Relaxed crystal structures

Al2W3O12 (R32), relaxed in r2SCAN:
{"group": "R32", "cell": {"a": 8.145, "c": 13.049}, "sites": [["Al", "6c", 0, 0, 0.1917], ["W", "9d", 0.2506, 0, 0], ["O", "18f", 0.2051, 0.1332, 0.9039], ["O", "18f", 0.4618, 0.1642, 0.0619]]}

Al2W3O12 (R3), relaxed in r2SCAN:
{"group": "R3", "cell": {"a": 5.599, "c": 31.815}, "sites": [["Al", "3a", 0, 0, 0], ["Al", "3a", 0, 0, 0.4997], ["W", "3a", 0, 0, 0.3857], ["W", "3a", 0, 0, 0.6148], ["W", "3a", 0, 0, 0.1864], ["O", "3a", 0, 0, 0.4415], ["O", "3a", 0, 0, 0.5588], ["O", "3a", 0, 0, 0.2404], ["O", "9b", 0.1628, 0.321, 0.0345], ["O", "9b", 0.8363, 0.677, 0.9669], ["O", "9b", 0.2734, 0.3221, 0.1671]]}

Al2W2O9 (I4/m), relaxed in r2SCAN:
{"group": "I4/m", "cell": {"a": 6.348, "c": 13.138}, "sites": [["Al", "4e", 0, 0, 0.1273], ["W", "4d", 0, 0.5, 0.25], ["O", "2a", 0, 0, 0], ["O", "16i", 0.2776, 0.0534, 0.1727]]}
